Relaxed surfaces of In6IrO12 (R-3)

Miller indices refer to the conventional cell with roughly a = 9.6 Å, c = 9.1 Å. A slab's termination, or an adsorbate's site, needn't be the most stable one. Unless it was free, the lattice is the bulk crystal's, which may come from another functional.

A (0001) slab (36 In, 6 Ir and 72 O atoms), relaxed in r2SCAN:
114
Lattice="9.476 0 0 0 16.4129 0 0 0 22.3922" pbc="T T F"
O 8.975 3.893 7.28
O 1.617 5.827 7.281
O 8.358 6.692 7.281
O 4.238 12.099 7.281
O 6.355 14.033 7.282
O 3.621 14.898 7.28
O 5.883 1.176 7.572
O 2.816 2.524 7.574
O 5.517 4.506 7.573
O 1.144 9.382 7.573
O 7.554 10.731 7.574
O 0.779 12.712 7.573
In 3.929 0.664 8.086
In 6.937 3.069 8.085
In 3.351 4.473 8.085
In 8.666 8.871 8.086
In 2.199 11.275 8.085
In 8.089 12.679 8.085
Ir 0 5.47 8.164
Ir 4.738 13.677 8.164
In 0.913 2.189 8.418
In 6.178 6.322 8.417
In 2.386 7.902 8.418
In 5.65 10.396 8.418
In 1.441 14.528 8.418
In 7.125 16.108 8.418
O 1.905 0.157 8.613
O 8.389 1.571 8.613
O 3.922 6.479 8.613
O 6.642 8.364 8.613
O 3.65 9.777 8.613
O 8.661 14.686 8.613
O 1.181 4.233 9.27
O 7.813 5.066 9.27
O 0.48 7.115 9.269
O 5.919 12.44 9.271
O 3.076 13.273 9.271
O 5.218 15.322 9.269
O 3.899 1.344 10.162
O 6.362 2.704 10.161
O 3.953 4.157 10.161
O 8.637 9.551 10.162
O 1.624 10.909 10.161
O 8.692 12.364 10.161
O 0.819 1.827 10.61
O 5.91 6.584 10.61
O 2.746 8.002 10.61
O 5.557 10.034 10.61
O 1.173 14.79 10.61
O 7.485 16.209 10.61
In 2.149 0.283 10.987
In 8.157 1.72 10.987
In 3.908 6.204 10.988
In 6.887 8.489 10.987
In 3.419 9.926 10.987
In 8.647 14.41 10.988
Ir 4.738 2.735 11.196
Ir 0 10.942 11.196
In 1.319 3.751 11.405
In 7.327 5.188 11.405
In 0.829 7.473 11.405
In 6.057 11.958 11.405
In 2.589 13.395 11.405
In 5.568 15.68 11.405
O 8.657 3.644 11.782
O 1.991 5.675 11.782
O 8.303 7.094 11.782
O 3.919 11.85 11.782
O 6.73 13.882 11.782
O 3.566 15.3 11.783
O 5.523 1.314 12.231
O 3.114 2.767 12.231
O 5.577 4.127 12.23
O 0.784 9.52 12.231
O 7.852 10.975 12.231
O 0.839 12.333 12.23
O 1.663 0.405 13.122
O 8.295 1.238 13.122
O 4.258 6.562 13.124
O 6.4 8.611 13.121
O 3.557 9.444 13.121
O 8.996 14.769 13.123
O 1.087 3.9 13.779
O 7.571 5.314 13.779
O 0.815 7.198 13.779
O 5.826 12.107 13.779
O 2.834 13.52 13.779
O 5.554 15.405 13.779
In 8.563 3.282 13.974
In 2.351 5.775 13.975
In 8.035 7.355 13.975
In 3.826 11.488 13.975
In 7.09 13.982 13.975
In 3.298 15.562 13.975
Ir 0 0 14.229
Ir 4.738 8.207 14.228
In 6.125 0.998 14.307
In 2.539 2.402 14.307
In 5.547 4.807 14.306
In 1.387 9.204 14.307
In 7.277 10.609 14.307
In 0.81 13.013 14.306
O 3.959 0.965 14.819
O 6.66 2.947 14.818
O 3.593 4.295 14.82
O 8.697 9.171 14.819
O 1.922 11.153 14.818
O 8.332 12.501 14.82
O 0.501 1.578 15.112
O 5.855 6.986 15.112
O 3.12 7.851 15.111
O 5.238 9.785 15.111
O 1.118 15.192 15.111
O 7.859 16.057 15.111

A (0001) slab with CO added as an adsorbate (1 C, 36 In, 6 Ir and 73 O atoms), relaxed in r2SCAN with the first 58 atoms held:
116
Lattice="9.476 0 0 0 16.4129 0 0 0 22.3922" pbc="T T F"
O 8.975 3.893 6.03
O 1.617 5.827 6.031
O 8.358 6.692 6.031
O 4.238 12.099 6.031
O 6.355 14.033 6.032
O 3.621 14.898 6.03
O 5.883 1.176 6.322
O 2.816 2.524 6.324
O 5.517 4.506 6.323
O 1.144 9.382 6.323
O 7.554 10.731 6.324
O 0.779 12.712 6.323
In 3.929 0.664 6.836
In 6.937 3.069 6.835
In 3.351 4.473 6.835
In 8.666 8.871 6.836
In 2.199 11.275 6.835
In 8.089 12.679 6.835
Ir 0 5.47 6.914
Ir 4.738 13.677 6.914
In 0.913 2.189 7.168
In 6.178 6.322 7.167
In 2.386 7.902 7.168
In 5.65 10.396 7.168
In 1.441 14.528 7.168
In 7.125 16.108 7.168
O 1.905 0.157 7.363
O 8.389 1.571 7.363
O 3.922 6.479 7.363
O 6.642 8.364 7.363
O 3.65 9.777 7.363
O 8.661 14.686 7.363
O 1.181 4.233 8.02
O 7.813 5.066 8.02
O 0.48 7.115 8.019
O 5.919 12.44 8.021
O 3.076 13.273 8.021
O 5.218 15.322 8.019
O 3.899 1.344 8.912
O 6.362 2.704 8.911
O 3.953 4.157 8.911
O 8.637 9.551 8.912
O 1.624 10.909 8.911
O 8.692 12.364 8.911
O 0.819 1.827 9.36
O 5.91 6.584 9.36
O 2.746 8.002 9.36
O 5.557 10.034 9.36
O 1.173 14.79 9.36
O 7.485 16.209 9.36
In 2.149 0.283 9.737
In 8.157 1.72 9.737
In 3.908 6.204 9.738
In 6.887 8.489 9.737
In 3.419 9.926 9.737
In 8.647 14.41 9.738
Ir 4.738 2.735 9.946
Ir 0 10.942 9.946
In 1.312 3.749 10.16
In 7.325 5.188 10.155
In 0.828 7.474 10.151
In 6.056 11.957 10.155
In 2.589 13.394 10.155
In 5.567 15.679 10.153
O 8.649 3.645 10.536
O 1.989 5.676 10.527
O 8.303 7.096 10.531
O 3.918 11.849 10.531
O 6.729 13.88 10.529
O 3.566 15.299 10.533
O 5.529 1.311 10.977
O 3.118 2.762 10.98
O 5.571 4.129 10.978
O 0.784 9.519 10.982
O 7.852 10.972 10.981
O 0.837 12.335 10.981
O 1.662 0.396 11.869
O 8.311 1.257 11.89
O 4.252 6.558 11.879
O 6.396 8.608 11.874
O 3.556 9.442 11.871
O 8.984 14.779 11.871
O 1.093 3.884 12.502
O 7.553 5.322 12.522
O 0.811 7.194 12.532
O 5.825 12.104 12.526
O 2.839 13.513 12.527
O 5.558 15.402 12.531
In 8.558 3.313 12.749
In 2.341 5.766 12.717
In 8.033 7.357 12.72
In 3.825 11.487 12.723
In 7.089 13.977 12.72
In 3.297 15.555 12.726
Ir 0.005 -0.001 12.983
In 5.529 4.812 13.047
Ir 4.733 8.208 12.983
In 6.122 0.997 13.051
In 2.542 2.393 13.05
In 1.385 9.203 13.057
In 7.276 10.607 13.055
In 0.812 13.012 13.059
O 3.959 0.956 13.57
O 6.63 2.947 13.565
O 3.58 4.294 13.578
O 8.695 9.17 13.571
O 1.921 11.151 13.57
O 8.331 12.5 13.568
O 0.54 1.551 13.886
O 5.845 6.986 13.87
O 3.115 7.857 13.865
O 5.237 9.787 13.863
O 1.119 15.172 13.857
O 7.865 16.068 13.872
C 8.774 3.678 15.378
O 8.654 3.443 16.47

A (0001) slab with CO added as an adsorbate (1 C, 36 In, 6 Ir and 73 O atoms, net moment 0.9 μB), relaxed in r2SCAN with the first 58 atoms held:
116
Lattice="9.476 0 0 0 16.4129 0 0 0 22.3922" pbc="T T F"
O 8.975 3.893 6.03
O 1.617 5.827 6.031
O 8.358 6.692 6.031
O 4.238 12.099 6.031
O 6.355 14.033 6.032
O 3.621 14.898 6.03
O 5.883 1.176 6.322
O 2.816 2.524 6.324
O 5.517 4.506 6.323
O 1.144 9.382 6.323
O 7.554 10.731 6.324
O 0.779 12.712 6.323
In 3.929 0.664 6.836
In 6.937 3.069 6.835
In 3.351 4.473 6.835
In 8.666 8.871 6.836
In 2.199 11.275 6.835
In 8.089 12.679 6.835
Ir 0 5.47 6.914
Ir 4.738 13.677 6.914
In 0.913 2.189 7.168
In 6.178 6.322 7.167
In 2.386 7.902 7.168
In 5.65 10.396 7.168
In 1.441 14.528 7.168
In 7.125 16.108 7.168
O 1.905 0.157 7.363
O 8.389 1.571 7.363
O 3.922 6.479 7.363
O 6.642 8.364 7.363
O 3.65 9.777 7.363
O 8.661 14.686 7.363
O 1.181 4.233 8.02
O 7.813 5.066 8.02
O 0.48 7.115 8.019
O 5.919 12.44 8.021
O 3.076 13.273 8.021
O 5.218 15.322 8.019
O 3.899 1.344 8.912
O 6.362 2.704 8.911
O 3.953 4.157 8.911
O 8.637 9.551 8.912
O 1.624 10.909 8.911
O 8.692 12.364 8.911
O 0.819 1.827 9.36
O 5.91 6.584 9.36
O 2.746 8.002 9.36
O 5.557 10.034 9.36
O 1.173 14.79 9.36
O 7.485 16.209 9.36
In 2.149 0.283 9.737
In 8.157 1.72 9.737
In 3.908 6.204 9.738
In 6.887 8.489 9.737
In 3.419 9.926 9.737
In 8.647 14.41 9.738
Ir 4.738 2.735 9.946
Ir 0 10.942 9.946
In 1.327 3.748 10.14
In 7.306 5.163 10.14
In 0.839 7.49 10.11
In 6.081 11.955 10.141
In 2.581 13.385 10.138
In 5.56 15.689 10.146
O 1.979 5.688 10.547
O 8.344 7.04 10.542
O 3.934 11.852 10.54
O 3.561 15.289 10.535
O 8.66 3.655 10.573
O 6.721 13.883 10.555
O 5.533 1.3 10.99
O 3.091 2.776 10.982
O 5.58 4.17 10.998
O 0.799 9.478 10.965
O 7.821 10.957 10.997
O 0.865 12.329 10.997
O 1.663 0.402 11.882
O 8.308 1.226 11.864
O 4.196 6.65 11.922
O 6.442 8.482 11.869
O 8.999 14.76 11.882
O 3.553 9.46 11.964
O 2.822 13.539 12.544
O 1.082 3.904 12.552
O 5.798 12.083 12.607
O 5.537 15.378 12.55
O 7.536 5.366 12.68
In 2.331 5.692 12.706
O 0.955 7.266 12.664
In 8.186 7.344 12.677
In 3.786 11.561 12.706
In 7.076 13.977 12.737
In 3.308 15.564 12.722
In 8.582 3.261 12.752
Ir 9.469 0.001 12.982
In 2.532 2.367 13.038
Ir 4.785 8.198 12.97
In 1.294 9.341 13.003
In 0.788 13.062 13.04
In 6.121 0.961 13.051
In 5.574 4.635 13.097
In 7.297 10.639 13.068
O 3.598 4.251 13.55
O 3.964 0.956 13.58
O 6.702 2.884 13.605
O 8.683 9.177 13.575
O 1.917 11.197 13.613
O 8.327 12.512 13.586
O 0.492 1.588 13.858
O 5.388 9.637 13.942
O 1.102 15.2 13.878
O 7.848 16.052 13.857
O 5.465 6.756 14.285
O 3.418 7.572 14.339
C 4.306 6.807 15.024
O 4.119 6.248 16.056

A (0001) slab with H2O added as an adsorbate (2 H, 36 In, 6 Ir and 73 O atoms), relaxed in r2SCAN with the first 38 atoms held:
117
Lattice="9.476 0 0 0 16.4129 0 0 0 22.3922" pbc="T T F"
O 8.972 3.89 6.032
O 1.614 5.825 6.033
O 8.355 6.691 6.032
O 4.234 12.097 6.032
O 6.352 14.032 6.033
O 3.616 14.897 6.032
O 5.879 1.174 6.324
O 2.812 2.524 6.325
O 5.514 4.504 6.324
O 1.141 9.381 6.323
O 7.551 10.73 6.325
O 0.776 12.711 6.324
In 3.924 0.663 6.837
In 6.933 3.067 6.837
In 3.348 4.471 6.837
In 8.663 8.869 6.837
In 2.195 11.273 6.837
In 8.086 12.678 6.836
Ir 9.473 5.469 6.914
Ir 4.734 13.675 6.915
In 0.909 2.188 7.169
In 6.175 6.321 7.168
In 2.383 7.9 7.168
In 5.647 10.394 7.169
In 1.438 14.527 7.168
In 7.121 16.106 7.168
O 1.9 0.156 7.364
O 8.385 1.568 7.364
O 3.919 6.478 7.363
O 6.638 8.362 7.364
O 3.647 9.775 7.364
O 8.657 14.684 7.363
O 1.177 4.232 8.022
O 7.81 5.065 8.022
O 0.477 7.114 8.02
O 5.915 12.438 8.022
O 3.072 13.272 8.022
O 5.215 15.32 8.02
O 3.91 1.335 8.922
O 6.363 2.717 8.913
O 3.934 4.149 8.92
O 8.628 9.547 8.907
O 1.611 10.906 8.911
O 8.686 12.361 8.905
O 0.827 1.814 9.378
O 5.902 6.586 9.359
O 2.74 7.996 9.364
O 5.541 10.03 9.359
O 1.17 14.799 9.368
O 7.495 16.214 9.363
In 8.161 1.723 9.746
In 3.903 6.2 9.741
In 6.877 8.496 9.736
In 3.404 9.923 9.739
In 8.647 14.406 9.739
In 2.155 0.279 9.786
Ir 4.742 2.731 9.949
Ir 9.461 10.94 9.944
In 7.321 5.198 10.15
In 5.582 15.683 10.145
In 1.33 3.745 10.152
In 0.823 7.472 10.156
In 6.036 11.955 10.153
In 2.574 13.403 10.167
O 8.661 3.659 10.519
O 1.985 5.669 10.545
O 8.295 7.106 10.527
O 3.897 11.848 10.523
O 6.73 13.871 10.52
O 3.588 15.299 10.525
O 5.57 1.327 10.975
O 3.106 2.731 10.984
O 5.565 4.133 10.982
O 0.775 9.52 10.982
O 7.831 10.963 10.973
O 0.802 12.339 10.978
O 8.39 1.281 11.894
O 4.249 6.572 11.872
O 6.385 8.621 11.873
O 3.543 9.452 11.882
O 8.949 14.799 11.876
O 1.7 0.285 11.961
O 7.566 5.338 12.505
O 0.804 7.196 12.531
O 5.789 12.106 12.518
O 2.777 13.526 12.487
O 5.586 15.421 12.489
O 1.089 3.876 12.553
In 8.558 3.336 12.706
In 2.347 5.784 12.735
In 8.025 7.371 12.72
In 3.786 11.511 12.715
In 7.071 13.969 12.716
In 3.424 15.531 12.739
Ir 4.725 8.212 12.983
In 7.247 10.602 13.049
Ir 9.46 16.391 13.027
In 6.169 1.033 13.058
In 2.563 2.401 13.066
In 5.543 4.828 13.056
In 1.373 9.204 13.058
In 0.77 12.994 13.061
O 4.038 1.038 13.563
O 6.683 2.991 13.573
O 3.59 4.311 13.576
O 8.684 9.177 13.569
O 1.897 11.153 13.576
O 8.287 12.48 13.562
O 0.591 1.482 13.95
O 5.848 6.984 13.861
O 3.106 7.848 13.864
O 5.232 9.777 13.875
O 7.795 16.133 13.874
O 0.858 15.048 14.015
H 2.243 15.212 14.959
O 3.237 15.249 15.002
H 3.463 16.167 15.216

A (0001) slab with H2O added as an adsorbate (2 H, 36 In, 6 Ir and 73 O atoms, net moment 2 μB), relaxed in r2SCAN with the first 38 atoms held:
117
Lattice="9.476 0 0 0 16.4129 0 0 0 22.3922" pbc="T T F"
O 8.972 3.89 6.032
O 1.614 5.825 6.033
O 8.355 6.691 6.032
O 4.234 12.097 6.032
O 6.352 14.032 6.033
O 3.616 14.897 6.032
O 5.879 1.174 6.324
O 2.812 2.524 6.325
O 5.514 4.504 6.324
O 1.141 9.381 6.323
O 7.551 10.73 6.325
O 0.776 12.711 6.324
In 3.924 0.663 6.837
In 6.933 3.067 6.837
In 3.348 4.471 6.837
In 8.663 8.869 6.837
In 2.195 11.273 6.837
In 8.086 12.678 6.836
Ir 9.473 5.469 6.914
Ir 4.734 13.675 6.915
In 0.909 2.188 7.169
In 6.175 6.321 7.168
In 2.383 7.9 7.168
In 5.647 10.394 7.169
In 1.438 14.527 7.168
In 7.121 16.106 7.168
O 1.9 0.156 7.364
O 8.385 1.568 7.364
O 3.919 6.478 7.363
O 6.638 8.362 7.364
O 3.647 9.775 7.364
O 8.657 14.684 7.363
O 1.177 4.232 8.022
O 7.81 5.065 8.022
O 0.477 7.114 8.02
O 5.915 12.438 8.022
O 3.072 13.272 8.022
O 5.215 15.32 8.02
O 3.924 1.331 8.908
O 6.368 2.741 8.904
O 3.909 4.154 8.917
O 8.641 9.541 8.903
O 1.61 10.899 8.902
O 8.687 12.355 8.913
O 0.825 1.809 9.366
O 5.9 6.595 9.361
O 2.747 7.987 9.366
O 5.534 10.012 9.359
O 1.161 14.809 9.401
O 7.519 16.195 9.379
In 3.905 6.196 9.747
In 6.887 8.5 9.741
In 3.394 9.917 9.738
In 2.176 0.286 9.764
In 8.162 1.711 9.785
In 8.638 14.375 9.813
Ir 4.746 2.745 9.929
Ir 9.473 10.932 9.942
In 1.336 3.729 10.148
In 7.317 5.204 10.132
In 6.039 11.92 10.146
In 5.592 15.685 10.136
In 0.83 7.463 10.153
In 2.585 13.436 10.193
O 8.665 3.674 10.494
O 1.987 5.653 10.545
O 8.301 7.109 10.521
O 3.872 11.844 10.5
O 6.717 13.821 10.549
O 3.578 15.354 10.657
O 5.594 1.384 10.933
O 3.101 2.684 10.974
O 5.546 4.154 10.971
O 0.806 9.513 10.978
O 7.854 10.911 10.965
O 0.8 12.35 10.979
O 1.386 0.411 11.861
O 4.241 6.544 11.89
O 6.392 8.596 11.897
O 3.555 9.431 11.895
O 8.332 1.344 11.965
O 8.912 14.707 12.014
O 5.865 15.579 12.303
O 5.782 11.939 12.422
O 7.56 5.344 12.479
O 0.811 7.169 12.521
O 2.82 13.489 12.494
O 1.092 3.832 12.556
In 8.536 3.388 12.67
In 2.333 5.741 12.73
In 8.046 7.352 12.713
In 3.764 11.486 12.694
In 6.887 13.821 12.844
In 6.235 1.117 12.985
Ir 4.72 8.185 13.008
In 7.265 10.526 13.039
In 3.785 15.285 12.96
Ir 0.062 16.276 13.037
In 2.627 2.372 13.06
In 5.527 4.854 13.051
In 1.383 9.179 13.058
In 0.737 12.983 13.069
O 4.035 0.881 13.496
O 6.66 3.047 13.605
O 3.589 4.266 13.578
O 8.709 9.13 13.592
O 1.881 11.141 13.573
O 8.248 12.401 13.594
O 5.834 6.943 13.884
O 3.094 7.824 13.877
O 5.239 9.714 13.927
O 1.06 15.014 13.965
O 8.022 16.356 14.002
O 0.865 1.455 14.141
O 5.177 14.181 14.275
H 1.039 1.108 15.025
H 4.955 13.65 15.044

A (0001) slab with H2O added as an adsorbate (2 H, 36 In, 6 Ir and 73 O atoms), relaxed in r2SCAN with the first 38 atoms held:
117
Lattice="9.476 0 0 0 16.4129 0 0 0 22.3922" pbc="T T F"
O 8.972 3.89 6.032
O 1.614 5.825 6.033
O 8.355 6.691 6.032
O 4.234 12.097 6.032
O 6.352 14.032 6.033
O 3.616 14.897 6.032
O 5.879 1.174 6.324
O 2.812 2.524 6.325
O 5.514 4.504 6.324
O 1.141 9.381 6.323
O 7.551 10.73 6.325
O 0.776 12.711 6.324
In 3.924 0.663 6.837
In 6.933 3.067 6.837
In 3.348 4.471 6.837
In 8.663 8.869 6.837
In 2.195 11.273 6.837
In 8.086 12.678 6.836
Ir 9.473 5.469 6.914
Ir 4.734 13.675 6.915
In 0.909 2.188 7.169
In 6.175 6.321 7.168
In 2.383 7.9 7.168
In 5.647 10.394 7.169
In 1.438 14.527 7.168
In 7.121 16.106 7.168
O 1.9 0.156 7.364
O 8.385 1.568 7.364
O 3.919 6.478 7.363
O 6.638 8.362 7.364
O 3.647 9.775 7.364
O 8.657 14.684 7.363
O 1.177 4.232 8.022
O 7.81 5.065 8.022
O 0.477 7.114 8.02
O 5.915 12.438 8.022
O 3.072 13.272 8.022
O 5.215 15.32 8.02
O 3.906 1.328 8.915
O 6.362 2.71 8.91
O 3.94 4.146 8.911
O 8.641 9.553 8.912
O 1.622 10.916 8.918
O 8.692 12.362 8.913
O 0.806 1.819 9.371
O 5.892 6.595 9.362
O 2.741 7.994 9.361
O 5.554 10.027 9.356
O 1.176 14.782 9.365
O 7.492 16.22 9.372
In 2.15 0.277 9.738
In 3.896 6.192 9.745
In 6.884 8.494 9.738
In 3.414 9.917 9.73
In 8.649 14.417 9.733
In 8.147 1.724 9.792
Ir 4.74 2.729 9.941
Ir 9.473 10.945 9.951
In 7.304 5.201 10.14
In 0.822 7.473 10.149
In 6.051 11.949 10.147
In 1.304 3.733 10.172
In 2.593 13.386 10.162
In 5.572 15.678 10.154
O 8.627 3.666 10.532
O 1.975 5.667 10.528
O 8.296 7.101 10.527
O 3.917 11.833 10.524
O 6.73 13.871 10.508
O 3.574 15.294 10.543
O 5.571 1.315 10.967
O 3.126 2.735 10.983
O 5.554 4.138 10.966
O 0.78 9.519 10.988
O 7.844 10.96 10.976
O 0.82 12.35 10.993
O 1.655 0.356 11.86
O 4.227 6.542 11.898
O 6.385 8.6 11.881
O 3.545 9.43 11.861
O 8.912 14.855 11.869
O 8.372 1.325 11.974
O 1.082 3.841 12.478
O 7.503 5.356 12.514
O 0.794 7.182 12.532
O 5.831 12.097 12.508
O 2.879 13.48 12.516
O 5.606 15.404 12.538
In 8.498 3.413 12.745
In 2.299 5.735 12.72
In 8.027 7.369 12.718
In 3.834 11.465 12.723
In 7.086 13.942 12.694
In 3.301 15.527 12.737
In 6.128 1.007 13.05
In 5.474 4.827 13.035
Ir 4.711 8.209 12.989
Ir 0.04 16.394 13.011
In 2.557 2.372 13.063
In 1.38 9.193 13.062
In 7.27 10.599 13.052
In 0.841 12.982 13.088
O 3.979 0.925 13.554
O 6.544 2.976 13.551
O 3.542 4.285 13.592
O 8.692 9.171 13.576
O 1.929 11.136 13.583
O 8.338 12.49 13.552
O 1.138 15.075 13.83
O 5.807 6.997 13.892
O 3.092 7.875 13.872
O 5.216 9.805 13.852
O 0.767 1.4 14.023
O 7.932 16.158 13.957
H 9.423 2.504 14.917
O 8.908 3.359 14.993
H 8.022 3.112 15.293

A (0001) slab with NH3 added as an adsorbate (3 H, 36 In, 6 Ir, 1 N and 72 O atoms), relaxed in r2SCAN with the first 38 atoms held:
118
Lattice="9.476 0 0 0 16.4129 0 0 0 22.3922" pbc="T T F"
O 8.972 3.89 6.032
O 1.614 5.825 6.033
O 8.355 6.691 6.032
O 4.234 12.097 6.032
O 6.352 14.032 6.033
O 3.616 14.897 6.032
O 5.879 1.174 6.324
O 2.812 2.524 6.325
O 5.514 4.504 6.324
O 1.141 9.381 6.323
O 7.551 10.73 6.325
O 0.776 12.711 6.324
In 3.924 0.663 6.837
In 6.933 3.067 6.837
In 3.348 4.471 6.837
In 8.663 8.869 6.837
In 2.195 11.273 6.837
In 8.086 12.678 6.836
Ir 9.473 5.469 6.914
Ir 4.734 13.675 6.915
In 0.909 2.188 7.169
In 6.175 6.321 7.168
In 2.383 7.9 7.168
In 5.647 10.394 7.169
In 1.438 14.527 7.168
In 7.121 16.106 7.168
O 1.9 0.156 7.364
O 8.385 1.568 7.364
O 3.919 6.478 7.363
O 6.638 8.362 7.364
O 3.647 9.775 7.364
O 8.657 14.684 7.363
O 1.177 4.232 8.022
O 7.81 5.065 8.022
O 0.477 7.114 8.02
O 5.915 12.438 8.022
O 3.072 13.272 8.022
O 5.215 15.32 8.02
O 3.906 1.342 8.91
O 6.362 2.714 8.913
O 3.943 4.158 8.917
O 8.63 9.554 8.909
O 1.62 10.911 8.909
O 8.683 12.362 8.911
O 0.811 1.82 9.364
O 5.888 6.584 9.375
O 2.754 7.986 9.371
O 5.557 10.033 9.361
O 1.175 14.791 9.36
O 7.484 16.211 9.359
In 2.15 0.282 9.74
In 8.149 1.717 9.741
In 6.88 8.486 9.733
In 3.418 9.921 9.734
In 8.65 14.41 9.731
In 3.9 6.19 9.807
Ir 4.735 2.738 9.942
Ir 9.471 10.941 9.943
In 7.318 5.191 10.145
In 1.312 3.74 10.153
In 0.843 7.46 10.169
In 6.058 11.96 10.156
In 2.589 13.391 10.154
In 5.57 15.68 10.154
O 8.641 3.646 10.534
O 8.305 7.087 10.513
O 3.918 11.846 10.526
O 6.739 13.884 10.518
O 3.567 15.302 10.526
O 1.979 5.647 10.568
O 5.534 1.326 10.982
O 3.11 2.745 10.967
O 5.561 4.153 10.974
O 0.791 9.528 10.969
O 7.845 10.956 10.986
O 0.83 12.336 10.978
O 1.677 0.403 11.888
O 8.308 1.233 11.882
O 6.376 8.533 11.867
O 3.574 9.452 11.865
O 9.003 14.772 11.866
O 4.16 6.563 11.981
O 1.073 3.828 12.524
O 0.832 7.236 12.494
O 5.834 12.145 12.509
O 2.846 13.517 12.514
O 5.566 15.405 12.505
O 7.559 5.335 12.558
In 8.542 3.278 12.712
In 8.061 7.374 12.693
In 3.846 11.494 12.725
In 7.1 13.987 12.715
In 3.316 15.54 12.721
In 2.264 5.687 12.814
In 2.552 2.337 13.031
In 5.531 4.807 13.049
Ir 4.732 8.238 13.015
In 1.396 9.238 13.037
Ir 0.003 16.396 12.991
In 6.131 0.99 13.058
In 7.28 10.634 13.072
In 0.818 13.016 13.055
O 3.976 0.921 13.592
O 6.664 2.94 13.575
O 3.624 4.183 13.553
O 8.7 9.183 13.568
O 1.933 11.178 13.569
O 8.337 12.509 13.578
O 5.3 9.848 13.839
O 0.515 1.531 13.901
O 5.791 7.003 13.932
O 1.117 15.161 13.867
O 7.854 16.038 13.864
O 3.142 8.082 13.986
N 1.841 5.853 15.089
H 2.361 6.707 15.294
H 0.895 5.945 15.44
H 2.298 5.073 15.548

A (0001) slab with NH3 added as an adsorbate (3 H, 36 In, 6 Ir, 1 N and 72 O atoms), relaxed in r2SCAN with the first 38 atoms held:
118
Lattice="9.476 0 0 0 16.4129 0 0 0 22.3922" pbc="T T F"
O 8.972 3.89 6.032
O 1.614 5.825 6.033
O 8.355 6.691 6.032
O 4.234 12.097 6.032
O 6.352 14.032 6.033
O 3.616 14.897 6.032
O 5.879 1.174 6.324
O 2.812 2.524 6.325
O 5.514 4.504 6.324
O 1.141 9.381 6.323
O 7.551 10.73 6.325
O 0.776 12.711 6.324
In 3.924 0.663 6.837
In 6.933 3.067 6.837
In 3.348 4.471 6.837
In 8.663 8.869 6.837
In 2.195 11.273 6.837
In 8.086 12.678 6.836
Ir 9.473 5.469 6.914
Ir 4.734 13.675 6.915
In 0.909 2.188 7.169
In 6.175 6.321 7.168
In 2.383 7.9 7.168
In 5.647 10.394 7.169
In 1.438 14.527 7.168
In 7.121 16.106 7.168
O 1.9 0.156 7.364
O 8.385 1.568 7.364
O 3.919 6.478 7.363
O 6.638 8.362 7.364
O 3.647 9.775 7.364
O 8.657 14.684 7.363
O 1.177 4.232 8.022
O 7.81 5.065 8.022
O 0.477 7.114 8.02
O 5.915 12.438 8.022
O 3.072 13.272 8.022
O 5.215 15.32 8.02
O 3.887 1.341 8.909
O 6.347 2.691 8.908
O 3.949 4.155 8.906
O 8.647 9.542 8.92
O 1.627 10.926 8.911
O 8.677 12.359 8.916
O 0.807 1.823 9.359
O 5.911 6.597 9.37
O 2.749 8.006 9.363
O 5.564 10.02 9.378
O 1.167 14.789 9.36
O 7.479 16.204 9.362
In 2.139 0.283 9.735
In 8.146 1.717 9.731
In 3.91 6.205 9.736
In 3.421 9.928 9.743
In 8.642 14.408 9.738
In 6.898 8.491 9.798
Ir 4.725 2.732 9.941
Ir 0.004 10.941 9.944
In 1.305 3.75 10.148
In 7.322 5.206 10.17
In 0.833 7.477 10.152
In 6.065 11.954 10.151
In 2.586 13.398 10.154
In 5.562 15.679 10.155
O 8.642 3.643 10.517
O 1.993 5.666 10.518
O 3.923 11.858 10.528
O 6.726 13.879 10.539
O 3.559 15.308 10.53
O 8.319 7.097 10.557
O 5.509 1.312 10.983
O 3.096 2.766 10.976
O 5.552 4.126 10.971
O 0.825 9.535 10.969
O 7.845 10.946 10.977
O 0.828 12.341 10.982
O 1.65 0.415 11.873
O 8.281 1.243 11.875
O 4.231 6.575 11.88
O 3.614 9.468 11.885
O 8.989 14.784 11.87
O 6.438 8.525 11.966
O 1.053 3.907 12.532
O 7.517 5.305 12.493
O 0.848 7.214 12.496
O 5.836 12.096 12.541
O 2.835 13.536 12.515
O 5.546 15.404 12.534
In 8.525 3.291 12.698
In 2.342 5.768 12.705
In 3.837 11.516 12.72
In 7.088 13.989 12.729
In 3.29 15.572 12.721
In 8.135 7.323 12.808
Ir 9.466 0.004 12.981
In 2.511 2.396 13.045
In 5.507 4.798 13.04
Ir 4.726 8.196 13.024
In 1.429 9.237 13.041
In 6.11 0.999 13.057
In 7.3 10.61 13.057
In 0.814 13.025 13.057
O 3.945 0.97 13.573
O 6.639 2.946 13.585
O 3.556 4.282 13.572
O 8.772 9.249 13.556
O 1.95 11.188 13.578
O 8.335 12.522 13.576
O 0.493 1.576 13.872
O 3.07 7.905 13.879
O 5.276 9.745 13.919
O 1.113 15.193 13.862
O 7.85 16.061 13.867
O 5.674 6.898 13.976
N 8.264 6.85 15.088
H 7.274 6.852 15.327
H 8.684 5.993 15.427
H 8.706 7.645 15.535
